Relaxed structures: P213 FeSi(100) on Fm-3m ZrO2(111)

3 cells of FeSi(100) on 5 of ZrO2(111), with [011] along [1-21]; the film is strained by +0.0% and −3.8% in the plane and +1.7% along its normal. The learned potential PET-MAD placed the film on the substrate, for up to three pairs of terminations. DFT then relaxed up to 6 Å on each side of the interface, with the rest of the substrate held and the rest of the film rigid, and the same atoms of each slab alone.

The interface (66 Fe, 70 O, 66 Si and 35 Zr atoms), relaxed in r2SCAN+rVV10:
237
Lattice="0 6.2226 0 -8.9815 -3.1113 0 0 0 57.6" pbc="T T F"
O -8.979 -1.037 6.826
O -5.386 -1.037 6.826
O -7.182 2.074 6.826
O -3.59 2.074 6.826
O -1.793 5.186 6.826
Zr -7.187 -0.008 7.621
Zr -3.594 -0.008 7.621
Zr -5.391 3.103 7.621
Zr -1.798 3.103 7.621
Zr -0.002 6.214 7.621
O -7.183 -2.076 8.361
O -8.979 1.035 8.361
O -5.387 1.035 8.361
O -1.794 1.035 8.361
O -3.591 4.146 8.361
O -7.184 -0.002 9.768
O -3.592 -0.002 9.768
O -5.388 3.109 9.768
O -1.796 3.109 9.768
O 0.001 6.22 9.768
Zr -7.19 -2.076 10.514
Zr -5.393 1.035 10.514
Zr -1.801 1.035 10.514
Zr -3.597 4.146 10.514
Zr -0.004 4.146 10.514
O -5.388 -1.039 11.243
O -7.184 2.072 11.243
O -3.592 2.072 11.243
O 0.001 2.073 11.243
O -1.796 5.184 11.243
O -7.185 -2.074 12.713
O -5.389 1.037 12.713
O -1.796 1.037 12.713
O -3.593 4.148 12.713
O 0 4.148 12.713
Zr -5.389 -1.037 13.446
Zr -7.185 2.074 13.446
Zr -3.593 2.074 13.446
Zr 0 2.074 13.446
Zr -1.796 5.186 13.446
O -7.185 0 14.179
O -3.593 0 14.179
O 0 0 14.179
O -5.389 3.111 14.179
O -1.796 3.111 14.179
O -5.389 -1.037 15.646
O -7.185 2.074 15.646
O -3.593 2.074 15.646
O 0 2.074 15.646
O -1.796 5.186 15.646
Zr -7.185 0 16.379
Zr -3.593 0 16.379
Zr 0 0 16.379
Zr -5.389 3.111 16.379
Zr -1.796 3.111 16.379
O -7.185 -2.074 17.113
O -5.389 1.037 17.113
O -1.796 1.037 17.113
O -3.593 4.148 17.113
O 0 4.148 17.113
O -7.185 0 18.579
O -3.593 0 18.579
O 0 0 18.579
O -5.389 3.111 18.579
O -1.796 3.111 18.579
Zr -7.185 -2.074 19.313
Zr -5.389 1.037 19.313
Zr -1.796 1.037 19.313
Zr -3.593 4.148 19.313
Zr 0 4.148 19.313
O -5.389 -1.037 20.046
O -7.185 2.074 20.046
O -3.593 2.074 20.046
O 0 2.074 20.046
O -1.796 5.186 20.046
O -7.16 -2.022 21.546
O -5.344 0.992 21.467
O -1.816 1.034 21.548
O -0.028 4.136 21.485
O -3.611 4.166 21.511
Zr -8.981 -0.982 22.201
Zr -3.596 2.016 22.249
Zr -7.139 2.105 22.214
Zr -1.852 5.168 22.241
Zr -5.388 -1.044 22.325
O -8.948 3.09 22.875
O -7.16 0.16 22.961
O -5.302 2.968 22.98
O -1.837 3.171 22.989
O -3.688 -0.047 23.146
O -8.948 -0.997 24.303
O -5.899 -1.407 24.403
O -1.719 5.306 24.443
O -3.469 2.043 24.54
O -7.179 2.207 24.523
Zr -8.944 -3.033 24.969
Zr -7.226 0.062 25.117
Zr -5.267 2.997 25.202
Zr -1.792 3.176 25.195
Zr -3.332 0.102 25.486
O -5.36 0.842 25.579
O -3.646 4.274 25.722
O -0.037 4.181 25.95
O -1.494 1.155 26.01
O -7.573 -1.874 26.292
Fe -5.799 0.834 27.496
Si -0.751 4.76 27.544
Fe -0.107 0.829 27.618
Fe -2.918 3.984 27.585
Si -6.789 -1.306 27.718
Si -3.778 1.843 27.853
Si -4.488 -0.794 28.436
Si -7.462 2.239 28.422
Si -1.493 2.37 28.461
Fe -2.328 0.15 28.625
Fe -5.362 3.321 28.596
Fe -8.308 0.154 28.684
Fe -7.465 -2.111 29.784
Fe -1.449 4.151 29.845
Si -0.53 0.146 29.9
Si -6.507 0.17 29.929
Fe -4.456 1.02 29.866
Si -3.531 3.303 29.908
Si -2.947 -0.412 30.739
Si -5.947 2.693 30.727
Fe -5.133 -1.4 30.828
Si -8.942 -0.422 30.751
Fe -8.112 1.715 30.837
Fe -2.129 1.724 30.832
Fe -8.949 -2.256 32.045
Si -6.903 -1.386 32.15
Fe -5.958 0.858 32.062
Si -3.908 1.731 32.15
Fe -2.964 3.976 32.052
Si -0.911 4.841 32.153
Si -4.468 -0.813 32.955
Si -7.462 2.298 32.955
Si -1.474 2.298 32.955
Fe -8.287 0.173 33.051
Fe -2.299 0.173 33.051
Fe -5.293 3.284 33.051
Fe -7.461 -2.091 34.278
Fe -4.467 1.021 34.278
Fe -1.473 4.132 34.278
Si -6.52 0.153 34.394
Si -0.532 0.153 34.394
Si -3.526 3.264 34.394
Si -8.95 -0.417 35.192
Si -2.962 -0.417 35.192
Si -5.956 2.695 35.192
Fe -5.131 -1.405 35.288
Fe -8.125 1.707 35.288
Fe -2.137 1.707 35.288
Fe -8.95 -2.249 36.515
Fe -5.956 0.862 36.515
Fe -2.962 3.973 36.515
Si -6.896 -1.38 36.632
Si -3.903 1.731 36.632
Si -0.909 4.843 36.632
Si -4.468 -0.813 37.428
Si -7.462 2.298 37.428
Si -1.474 2.298 37.428
Fe -8.287 0.173 37.524
Fe -2.299 0.173 37.524
Fe -5.293 3.284 37.524
Fe -7.461 -2.091 38.751
Fe -4.467 1.021 38.751
Fe -1.473 4.132 38.751
Si -6.52 0.153 38.868
Si -0.532 0.153 38.868
Si -3.526 3.264 38.868
Si -8.95 -0.417 39.666
Si -2.962 -0.417 39.666
Si -5.956 2.695 39.666
Fe -5.131 -1.405 39.761
Fe -8.125 1.707 39.761
Fe -2.137 1.707 39.761
Fe -8.95 -2.249 40.988
Fe -5.956 0.862 40.988
Fe -2.962 3.973 40.988
Si -6.896 -1.38 41.106
Si -3.903 1.731 41.106
Si -0.909 4.843 41.106
Si -4.468 -0.813 41.901
Si -7.462 2.298 41.901
Si -1.474 2.298 41.901
Fe -8.287 0.173 41.997
Fe -2.299 0.173 41.997
Fe -5.293 3.284 41.997
Fe -7.461 -2.091 43.225
Fe -4.467 1.021 43.225
Fe -1.473 4.132 43.225
Si -6.52 0.153 43.341
Si -0.532 0.153 43.341
Si -3.526 3.264 43.341
Si -8.95 -0.417 44.139
Si -2.962 -0.417 44.139
Si -5.956 2.695 44.139
Fe -5.131 -1.405 44.234
Fe -8.125 1.707 44.234
Fe -2.137 1.707 44.234
Fe -8.95 -2.249 45.461
Fe -5.956 0.862 45.461
Fe -2.962 3.973 45.461
Si -6.896 -1.38 45.579
Si -3.903 1.731 45.579
Si -0.909 4.843 45.579
Si -4.465 -0.81 46.367
Si -7.459 2.302 46.367
Si -1.471 2.302 46.367
Fe -8.291 0.173 46.462
Fe -2.303 0.173 46.462
Fe -5.297 3.284 46.462
Fe -7.455 -2.082 47.681
Fe -4.461 1.029 47.681
Fe -1.467 4.141 47.681
Si -6.513 0.162 47.784
Si -0.526 0.162 47.784
Si -3.52 3.274 47.784
Si -8.942 -0.41 48.622
Si -2.955 -0.41 48.622
Si -5.949 2.702 48.622
Fe -5.121 -1.383 48.653
Fe -8.115 1.728 48.653
Fe -2.127 1.728 48.653
Fe -8.945 -2.295 49.89
Fe -5.951 0.816 49.89
Fe -2.957 3.927 49.89
Si -6.88 -1.386 50.124
Si -3.886 1.725 50.124
Si -0.892 4.837 50.124
Si -4.43 -0.765 50.81
Fe -8.323 0.216 50.77
Fe -2.335 0.216 50.77
Si -7.424 2.346 50.81
Si -1.437 2.346 50.81
Fe -5.329 3.327 50.77

The strained slab of P213 FeSi(100) alone (66 Fe and 66 Si atoms), relaxed in r2SCAN+rVV10:
132
Lattice="0 6.2226 0 -8.9815 -3.1113 0 0 0 38.4" pbc="T T F"
Si -6.837 -1.322 7.635
Si -3.843 1.789 7.635
Si -0.849 4.9 7.635
Fe -8.917 -2.296 7.676
Fe -5.923 0.815 7.676
Fe -2.929 3.927 7.676
Si -4.487 -0.809 8.358
Si -7.481 2.302 8.358
Si -1.493 2.302 8.358
Fe -8.33 0.174 8.559
Fe -2.342 0.174 8.559
Fe -5.336 3.286 8.559
Fe -7.437 -2.09 9.794
Si -6.513 0.149 9.847
Si -0.525 0.149 9.847
Fe -4.443 1.021 9.794
Si -3.519 3.261 9.847
Fe -1.45 4.132 9.794
Si -8.929 -0.426 10.676
Si -2.941 -0.426 10.676
Si -5.935 2.685 10.676
Fe -5.117 -1.403 10.771
Fe -8.111 1.708 10.771
Fe -2.123 1.708 10.771
Fe -8.946 -2.259 11.996
Fe -5.952 0.853 11.996
Fe -2.958 3.964 11.996
Si -6.894 -1.386 12.092
Si -3.9 1.725 12.092
Si -0.906 4.836 12.092
Si -4.463 -0.818 12.897
Si -7.457 2.294 12.897
Si -1.469 2.294 12.897
Fe -8.281 0.169 12.993
Fe -2.293 0.169 12.993
Fe -5.287 3.28 12.993
Fe -7.455 -2.095 14.22
Fe -4.462 1.016 14.22
Fe -1.468 4.128 14.22
Si -6.514 0.148 14.336
Si -0.527 0.148 14.336
Si -3.521 3.26 14.336
Si -8.944 -0.421 15.134
Si -2.957 -0.421 15.134
Si -5.951 2.69 15.134
Fe -5.125 -1.409 15.23
Fe -8.119 1.702 15.23
Fe -2.131 1.702 15.23
Fe -8.944 -2.254 16.457
Fe -5.951 0.857 16.457
Fe -2.957 3.969 16.457
Si -6.891 -1.384 16.574
Si -3.897 1.727 16.574
Si -0.903 4.838 16.574
Si -4.463 -0.818 17.37
Si -7.457 2.294 17.37
Si -1.469 2.294 17.37
Fe -8.281 0.169 17.466
Fe -2.293 0.169 17.466
Fe -5.287 3.28 17.466
Fe -7.455 -2.095 18.693
Fe -4.462 1.016 18.693
Fe -1.468 4.128 18.693
Si -6.514 0.148 18.81
Si -0.527 0.148 18.81
Si -3.521 3.26 18.81
Si -8.944 -0.421 19.608
Si -2.957 -0.421 19.608
Si -5.951 2.69 19.608
Fe -5.125 -1.409 19.703
Fe -8.119 1.702 19.703
Fe -2.131 1.702 19.703
Fe -8.944 -2.254 20.93
Fe -5.951 0.857 20.93
Fe -2.957 3.969 20.93
Si -6.891 -1.384 21.047
Si -3.897 1.727 21.047
Si -0.903 4.838 21.047
Si -4.463 -0.818 21.843
Si -7.457 2.294 21.843
Si -1.469 2.294 21.843
Fe -8.281 0.169 21.939
Fe -2.293 0.169 21.939
Fe -5.287 3.28 21.939
Fe -7.455 -2.095 23.167
Fe -4.462 1.016 23.167
Fe -1.468 4.128 23.167
Si -6.514 0.148 23.283
Si -0.527 0.148 23.283
Si -3.521 3.26 23.283
Si -8.944 -0.421 24.081
Si -2.957 -0.421 24.081
Si -5.951 2.69 24.081
Fe -5.125 -1.409 24.177
Fe -8.119 1.702 24.177
Fe -2.131 1.702 24.177
Fe -8.944 -2.254 25.403
Fe -5.951 0.857 25.403
Fe -2.957 3.969 25.403
Si -6.891 -1.384 25.521
Si -3.897 1.727 25.521
Si -0.903 4.838 25.521
Si -4.46 -0.814 26.309
Si -7.453 2.297 26.309
Si -1.466 2.297 26.309
Fe -8.285 0.168 26.404
Fe -2.298 0.168 26.404
Fe -5.292 3.28 26.404
Fe -7.449 -2.086 27.623
Fe -4.455 1.025 27.623
Fe -1.461 4.136 27.623
Si -6.508 0.158 27.726
Si -0.52 0.158 27.726
Si -3.514 3.269 27.726
Fe -5.115 -1.388 28.595
Si -8.937 -0.414 28.564
Si -2.949 -0.414 28.564
Fe -8.109 1.724 28.595
Fe -2.122 1.724 28.595
Si -5.943 2.697 28.564
Fe -8.939 -2.3 29.832
Fe -5.945 0.812 29.832
Fe -2.951 3.923 29.832
Si -6.874 -1.391 30.066
Si -3.881 1.721 30.066
Si -0.887 4.832 30.066
Fe -8.317 0.211 30.712
Fe -2.33 0.211 30.712
Fe -5.324 3.323 30.712
Si -4.425 -0.77 30.752
Si -7.418 2.341 30.752
Si -1.431 2.341 30.752
